Relaxed structures: Pm-3m BaZrO3(100) on F-43m SiC(110)

3 cells of BaZrO3(100) on 4 of SiC(110), with [011] along [1-10]; the film is strained by +3.7% and −2.2% in the plane and −0.1% along its normal. The learned potential PET-MAD placed the film on the substrate, for up to three pairs of terminations. DFT then relaxed up to 6 Å on each side of the interface, with the rest of the substrate held and the rest of the film rigid, and the same atoms of each slab alone.

The interface (15 Ba, 48 C, 45 O, 48 Si and 15 Zr atoms), relaxed in r2SCAN+rVV10:
171
Lattice="-6.1523 0 0 -3.0762 -8.7007 0 0 0 51.2" pbc="T T F"
C -6.155 -7.572 6.778
C -3.079 -7.572 6.778
C -6.155 -3.221 6.778
C -3.079 -3.221 6.778
Si -7.694 -6.748 7.016
Si -4.618 -6.748 7.016
Si -4.618 -2.398 7.016
Si -1.542 -2.398 7.016
Si -6.154 -8.698 8.247
Si -3.077 -8.698 8.247
Si -6.153 -4.348 8.247
Si -3.077 -4.348 8.247
C -7.692 -5.41 8.285
C -4.616 -5.41 8.285
C -4.616 -1.059 8.285
C -1.54 -1.059 8.285
C -6.154 -7.616 9.829
C -3.078 -7.616 9.829
C -6.154 -3.266 9.829
C -3.078 -3.266 9.829
Si -7.692 -6.528 9.855
Si -4.616 -6.528 9.855
Si -4.616 -2.178 9.855
Si -1.539 -2.178 9.855
Si -6.153 -8.698 11.37
Si -3.077 -8.698 11.37
C -7.692 -5.434 11.374
C -4.616 -5.434 11.374
Si -6.153 -4.348 11.37
Si -3.077 -4.348 11.37
C -4.616 -1.084 11.374
C -1.54 -1.084 11.374
C -6.152 -7.613 12.909
C -3.076 -7.613 12.909
Si -7.69 -6.526 12.909
Si -4.614 -6.526 12.909
C -6.152 -3.263 12.909
C -3.076 -3.263 12.909
Si -4.614 -2.175 12.909
Si -1.538 -2.175 12.909
C -7.69 -5.438 14.447
C -4.614 -5.438 14.447
Si -6.152 -4.35 14.447
Si -3.076 -4.35 14.447
C -4.614 -1.088 14.447
C -1.538 -1.088 14.447
Si -3.076 0 14.447
Si 0 0 14.447
C -6.152 -7.613 15.985
C -3.076 -7.613 15.985
Si -7.69 -6.526 15.985
Si -4.614 -6.526 15.985
C -6.152 -3.263 15.985
C -3.076 -3.263 15.985
Si -4.614 -2.175 15.985
Si -1.538 -2.175 15.985
C -7.69 -5.438 17.523
C -4.614 -5.438 17.523
Si -6.152 -4.35 17.523
Si -3.076 -4.35 17.523
C -4.614 -1.088 17.523
C -1.538 -1.088 17.523
Si -3.076 0 17.523
Si 0 0 17.523
C -6.152 -7.612 19.073
C -3.076 -7.612 19.073
Si -7.69 -6.531 19.062
Si -4.614 -6.527 19.073
C -6.152 -3.264 19.06
C -3.076 -3.264 19.06
Si -4.614 -2.167 19.06
Si -1.538 -2.171 19.052
Si -6.155 -8.686 20.627
Si -3.073 -8.686 20.627
C -7.691 -5.46 20.604
C -4.614 -5.456 20.623
Si -6.152 -4.371 20.582
Si -3.076 -4.371 20.582
C -4.614 -1.082 20.589
C -1.538 -1.068 20.576
C -6.167 -3.257 22.095
C -3.061 -3.257 22.095
Si -4.614 -2.179 22.135
Si -1.538 -2.184 22.066
C -6.145 -7.597 22.23
C -3.084 -7.596 22.229
Si -7.69 -6.533 22.175
Si -4.614 -6.499 22.234
Si -6.205 -4.361 23.566
Si -3.022 -4.361 23.566
C -4.615 -1.151 23.605
C -1.538 -1.088 23.552
C -7.69 -5.441 23.7
C -4.613 -5.298 23.713
Si -6.1 -0.151 23.665
Si -3.129 -0.152 23.666
O -6.26 -3.389 25.067
O -2.966 -3.387 25.067
O -6.187 -8.318 25.296
O -3.041 -8.315 25.294
Zr -1.535 -2.021 25.421
Zr -7.689 -6.858 25.604
Zr -4.613 -4.676 25.885
O -6.149 -5.782 26.443
O -3.075 -5.779 26.444
O -1.538 -1.577 27.483
Ba -4.606 -1.294 27.504
Ba -4.61 -7.549 27.639
O -7.691 -7.478 27.74
O -4.616 -3.846 27.777
Ba -7.686 -4.364 27.995
Zr -7.688 -7.297 29.763
O -6.141 -5.817 29.757
O -3.083 -5.816 29.757
Zr -4.612 -4.347 29.802
Zr -1.536 -1.488 29.847
O -6.159 -0.057 29.796
O -3.066 -0.057 29.795
O -6.195 -2.931 29.917
O -3.031 -2.93 29.915
O -7.689 -7.263 31.887
Ba -4.612 -7.263 31.887
Ba -7.689 -4.362 31.887
O -4.612 -4.362 31.887
Ba -4.612 -1.462 31.887
O -1.536 -1.462 31.887
Zr -7.689 -7.263 33.983
O -6.151 -5.813 33.983
O -3.074 -5.813 33.983
Zr -4.612 -4.362 33.983
O -6.151 -2.912 33.983
O -3.074 -2.912 33.983
Zr -1.536 -1.462 33.983
O -6.151 -0.012 33.983
O -3.074 -0.012 33.983
O -7.689 -7.263 36.079
Ba -4.612 -7.263 36.079
Ba -7.689 -4.362 36.079
O -4.612 -4.362 36.079
Ba -4.612 -1.462 36.079
O -1.536 -1.462 36.079
Zr -7.689 -7.263 38.174
O -6.151 -5.813 38.174
O -3.074 -5.813 38.174
Zr -4.612 -4.362 38.174
O -6.151 -2.912 38.174
O -3.074 -2.912 38.174
Zr -1.536 -1.462 38.174
O -6.151 -0.012 38.174
O -3.074 -0.012 38.174
Ba -4.609 -7.262 40.232
Ba -7.685 -4.361 40.232
Ba -4.609 -1.461 40.232
O -7.688 -7.265 40.256
O -4.612 -4.365 40.256
O -1.536 -1.464 40.256
Zr -7.684 -7.262 42.404
O -6.15 -5.815 42.377
O -3.077 -5.816 42.376
Zr -4.608 -4.362 42.404
O -6.153 -2.916 42.376
O -3.074 -2.915 42.377
Zr -1.532 -1.462 42.404
O -6.15 -0.015 42.377
O -3.077 -0.016 42.376
Ba -4.597 -7.258 44.277
Ba -7.673 -4.357 44.277
Ba -4.597 -1.457 44.277
O -7.697 -7.27 44.437
O -4.62 -4.37 44.437
O -1.544 -1.469 44.437

The strained slab of Pm-3m BaZrO3(100) alone (15 Ba, 45 O and 15 Zr atoms), relaxed in r2SCAN+rVV10:
75
Lattice="-6.1523 0 0 -3.0762 -8.7007 0 0 0 32" pbc="T T F"
O -6.144 -5.809 6.633
O -3.068 -5.807 6.636
O -6.144 -2.907 6.636
O -3.067 -2.909 6.633
O -6.144 -0.009 6.633
O -3.068 -0.007 6.636
Zr -7.686 -7.256 6.659
Zr -4.609 -4.355 6.659
Zr -1.533 -1.455 6.659
O -7.681 -7.257 8.632
Ba -4.607 -7.254 8.551
Ba -7.683 -4.353 8.551
O -4.605 -4.357 8.632
Ba -4.607 -1.453 8.551
O -1.529 -1.457 8.632
Zr -7.687 -7.255 10.749
O -6.146 -5.807 10.739
O -3.073 -5.808 10.74
Zr -4.611 -4.355 10.749
O -6.149 -2.907 10.74
O -3.069 -2.907 10.739
Zr -1.534 -1.455 10.749
O -6.146 -0.007 10.739
O -3.073 -0.007 10.74
O -7.684 -7.255 12.817
Ba -4.608 -7.255 12.817
Ba -7.684 -4.354 12.817
O -4.608 -4.354 12.817
Ba -4.608 -1.454 12.817
O -1.532 -1.454 12.817
Zr -7.684 -7.255 14.912
O -6.146 -5.804 14.912
O -3.07 -5.804 14.912
Zr -4.608 -4.354 14.912
O -6.146 -2.904 14.912
O -3.07 -2.904 14.912
Zr -1.532 -1.454 14.912
O -6.146 -0.004 14.912
O -3.07 -0.004 14.912
O -7.684 -7.255 17.008
Ba -4.608 -7.255 17.008
Ba -7.684 -4.354 17.008
O -4.608 -4.354 17.008
Ba -4.608 -1.454 17.008
O -1.532 -1.454 17.008
Zr -7.684 -7.255 19.104
O -6.146 -5.804 19.104
O -3.07 -5.804 19.104
Zr -4.608 -4.354 19.104
O -6.146 -2.904 19.104
O -3.07 -2.904 19.104
Zr -1.532 -1.454 19.104
O -6.146 -0.004 19.104
O -3.07 -0.004 19.104
O -7.684 -7.257 21.185
Ba -4.604 -7.253 21.162
Ba -7.68 -4.353 21.162
O -4.607 -4.356 21.185
Ba -4.604 -1.453 21.162
O -1.531 -1.456 21.185
Zr -7.679 -7.254 23.333
O -6.145 -5.807 23.306
O -3.072 -5.808 23.305
Zr -4.603 -4.354 23.333
O -6.148 -2.908 23.305
O -3.069 -2.907 23.306
Zr -1.527 -1.454 23.333
O -6.145 -0.006 23.306
O -3.072 -0.008 23.305
Ba -4.593 -7.25 25.207
Ba -7.669 -4.349 25.207
Ba -4.592 -1.449 25.207
O -7.692 -7.262 25.367
O -4.616 -4.361 25.367
O -1.54 -1.461 25.367

The interface (15 Ba, 48 C, 45 O, 48 Si and 15 Zr atoms), relaxed in r2SCAN+rVV10:
171
Lattice="-6.1523 0 0 -3.0762 -8.7007 0 0 0 51.2" pbc="T T F"
C -6.155 -7.572 6.705
C -3.079 -7.572 6.705
C -6.155 -3.221 6.705
C -3.079 -3.221 6.705
Si -7.694 -6.748 6.942
Si -4.618 -6.748 6.942
Si -4.618 -2.398 6.942
Si -1.542 -2.398 6.942
Si -6.154 -8.698 8.174
Si -3.077 -8.698 8.174
C -7.692 -5.41 8.211
C -4.616 -5.41 8.211
Si -6.153 -4.348 8.174
Si -3.077 -4.348 8.174
C -4.616 -1.059 8.211
C -1.54 -1.059 8.211
C -6.154 -7.616 9.756
C -3.078 -7.616 9.756
Si -7.692 -6.528 9.782
Si -4.616 -6.528 9.782
C -6.154 -3.266 9.756
C -3.078 -3.266 9.756
Si -4.616 -2.178 9.782
Si -1.539 -2.178 9.782
Si -6.153 -8.698 11.297
Si -3.077 -8.698 11.297
C -7.692 -5.434 11.3
C -4.616 -5.434 11.3
Si -6.153 -4.348 11.297
Si -3.077 -4.348 11.297
C -4.616 -1.084 11.3
C -1.54 -1.084 11.3
C -6.152 -7.613 12.835
C -3.076 -7.613 12.835
Si -7.69 -6.526 12.835
Si -4.614 -6.526 12.835
C -6.152 -3.263 12.835
C -3.076 -3.263 12.835
Si -4.614 -2.175 12.835
Si -1.538 -2.175 12.835
C -7.69 -5.438 14.373
C -4.614 -5.438 14.373
Si -6.152 -4.35 14.373
Si -3.076 -4.35 14.373
C -4.614 -1.088 14.373
C -1.538 -1.088 14.373
Si -3.076 0 14.373
Si 0 0 14.373
C -6.152 -7.613 15.911
C -3.076 -7.613 15.911
Si -7.69 -6.526 15.911
Si -4.614 -6.526 15.911
C -6.152 -3.263 15.911
C -3.076 -3.263 15.911
Si -4.614 -2.175 15.911
Si -1.538 -2.175 15.911
C -7.69 -5.438 17.449
C -4.614 -5.438 17.449
Si -6.152 -4.35 17.449
Si -3.076 -4.35 17.449
C -4.614 -1.088 17.449
C -1.538 -1.088 17.449
Si -3.076 0 17.449
Si 0 0 17.449
C -6.153 -7.597 18.972
C -3.076 -7.617 19.014
Si -7.701 -6.522 18.995
Si -4.604 -6.523 18.993
C -6.153 -3.263 18.985
C -3.076 -3.264 19
Si -4.613 -2.171 18.988
Si -1.539 -2.17 18.989
Si -6.153 -8.688 20.477
C -7.702 -5.463 20.542
C -4.604 -5.464 20.538
Si -6.153 -4.384 20.488
Si -3.077 -4.359 20.549
C -4.617 -1.08 20.519
C -1.536 -1.078 20.519
Si -3.075 -8.692 20.584
C -6.154 -3.245 22.041
C -6.152 -7.564 22.064
C -3.075 -3.229 22.069
Si -4.609 -2.187 22.061
Si -1.544 -2.184 22.06
C -3.077 -7.64 22.232
Si -7.736 -6.517 22.161
Si -4.569 -6.516 22.155
Si -6.154 -4.665 23.207
Si -3.075 -0.307 23.15
C -7.734 -5.34 23.603
C -4.57 -5.334 23.587
C -4.59 -1.143 23.588
C -1.563 -1.144 23.591
Si -3.076 -4.23 23.669
Si -6.152 -0.228 23.759
O -3.082 -3.587 25.288
O -6.153 -0.033 25.516
Ba -6.191 -3.07 25.679
Ba -3.164 -6.223 25.913
O -6.086 -6.553 25.989
Ba -3.105 -0.366 26.038
O -4.648 -1.869 27.66
O -1.542 -1.865 27.658
Zr -6.184 -6.155 27.828
O -7.732 -4.718 27.84
Zr -3.099 -3.324 27.798
O -4.616 -4.714 27.868
Zr -6.172 -0.346 27.875
O -7.739 -7.677 28.045
O -4.593 -7.684 28.07
Ba -3.103 -6.194 29.945
Ba -6.169 -3.321 29.92
O -3.086 -3.24 29.852
O -6.158 -0.546 29.913
O -6.159 -6.185 29.994
Ba -3.093 -0.361 29.961
O -7.704 -7.654 32.016
O -4.628 -7.654 32.016
Zr -6.166 -6.204 32.016
O -7.704 -4.754 32.016
O -4.628 -4.754 32.016
Zr -3.09 -3.304 32.016
O -4.628 -1.854 32.016
O -1.551 -1.854 32.016
Zr -6.166 -0.404 32.016
O -6.166 -6.204 34.111
Ba -3.09 -6.204 34.111
Ba -6.166 -3.304 34.111
O -3.09 -3.304 34.111
O -6.166 -0.404 34.111
Ba -3.09 -0.404 34.111
O -7.704 -7.654 36.207
O -4.628 -7.654 36.207
Zr -6.166 -6.204 36.207
O -7.704 -4.754 36.207
O -4.628 -4.754 36.207
Zr -3.09 -3.304 36.207
O -4.628 -1.854 36.207
O -1.551 -1.854 36.207
Zr -6.166 -0.404 36.207
O -6.166 -6.204 38.303
Ba -3.09 -6.204 38.303
Ba -6.166 -3.304 38.303
O -3.09 -3.304 38.303
O -6.166 -0.404 38.303
Ba -3.09 -0.404 38.303
O -7.701 -7.656 40.38
O -4.628 -7.657 40.378
Zr -6.172 -6.205 40.37
O -7.704 -4.756 40.378
O -4.625 -4.756 40.38
Zr -3.096 -3.305 40.37
O -4.628 -1.856 40.378
O -1.549 -1.856 40.38
Zr -6.172 -0.405 40.37
O -6.161 -6.207 42.488
O -3.085 -3.307 42.488
O -6.161 -0.406 42.488
Ba -3.091 -6.204 42.57
Ba -6.168 -3.303 42.57
Ba -3.091 -0.403 42.57
O -7.701 -7.659 44.487
O -4.625 -7.657 44.484
Zr -6.167 -6.205 44.461
O -7.701 -4.757 44.484
O -4.625 -4.759 44.487
Zr -3.091 -3.305 44.461
O -4.625 -1.857 44.484
O -1.549 -1.859 44.487
Zr -6.167 -0.405 44.461

The strained slab of Pm-3m BaZrO3(100) alone (15 Ba, 45 O and 15 Zr atoms), relaxed in r2SCAN+rVV10:
75
Lattice="-6.1523 0 0 -3.0762 -8.7007 0 0 0 32" pbc="T T F"
O -5.943 -6.184 6.642
O -3.259 -3.28 6.641
O -0.178 -0.384 6.641
Ba -3.197 -6.179 6.786
Ba -6.047 -3.273 6.789
Ba -2.972 -0.38 6.79
O -7.703 -7.629 8.622
O -7.702 -4.731 8.621
Zr -6.167 -6.179 8.669
Zr -3.078 -3.282 8.67
O -4.639 -1.826 8.707
O -1.563 -1.834 8.705
Zr -6.154 -0.377 8.671
O -4.629 -7.633 8.772
O -4.629 -4.728 8.772
O -6.213 -6.18 10.806
Ba -3.098 -6.18 10.841
Ba -6.158 -3.279 10.838
O -3.082 -3.282 10.808
O -6.158 -0.378 10.808
Ba -3.083 -0.381 10.838
O -7.709 -7.63 12.891
O -4.633 -7.63 12.891
Zr -6.171 -6.179 12.891
O -7.709 -4.729 12.891
O -4.633 -4.729 12.891
Zr -3.095 -3.279 12.891
O -4.633 -1.829 12.891
O -1.557 -1.829 12.891
Zr -6.171 -0.379 12.891
O -6.171 -6.179 14.987
Ba -3.095 -6.179 14.987
Ba -6.171 -3.279 14.987
O -3.095 -3.279 14.987
O -6.171 -0.379 14.987
Ba -3.095 -0.379 14.987
O -7.709 -7.63 17.082
O -4.633 -7.63 17.082
Zr -6.171 -6.179 17.082
O -7.709 -4.729 17.082
O -4.633 -4.729 17.082
Zr -3.095 -3.279 17.082
O -4.633 -1.829 17.082
O -1.557 -1.829 17.082
Zr -6.171 -0.379 17.082
O -6.171 -6.179 19.178
Ba -3.095 -6.179 19.178
Ba -6.171 -3.279 19.178
O -3.095 -3.279 19.178
O -6.171 -0.379 19.178
Ba -3.095 -0.379 19.178
Zr -6.177 -6.181 21.245
Zr -3.101 -3.28 21.245
Zr -6.177 -0.38 21.245
O -7.706 -7.632 21.255
O -4.634 -7.632 21.254
O -7.71 -4.732 21.254
O -4.63 -4.731 21.255
O -4.634 -1.832 21.254
O -1.554 -1.831 21.255
O -6.167 -6.182 23.363
Ba -3.097 -6.179 23.445
Ba -6.173 -3.279 23.445
O -3.091 -3.282 23.363
O -6.167 -0.382 23.363
Ba -3.097 -0.379 23.445
Zr -6.173 -6.18 25.336
Zr -3.097 -3.28 25.336
Zr -6.173 -0.38 25.336
O -7.707 -7.634 25.362
O -4.631 -7.633 25.359
O -7.707 -4.732 25.359
O -4.631 -4.734 25.362
O -4.631 -1.832 25.359
O -1.555 -1.834 25.362
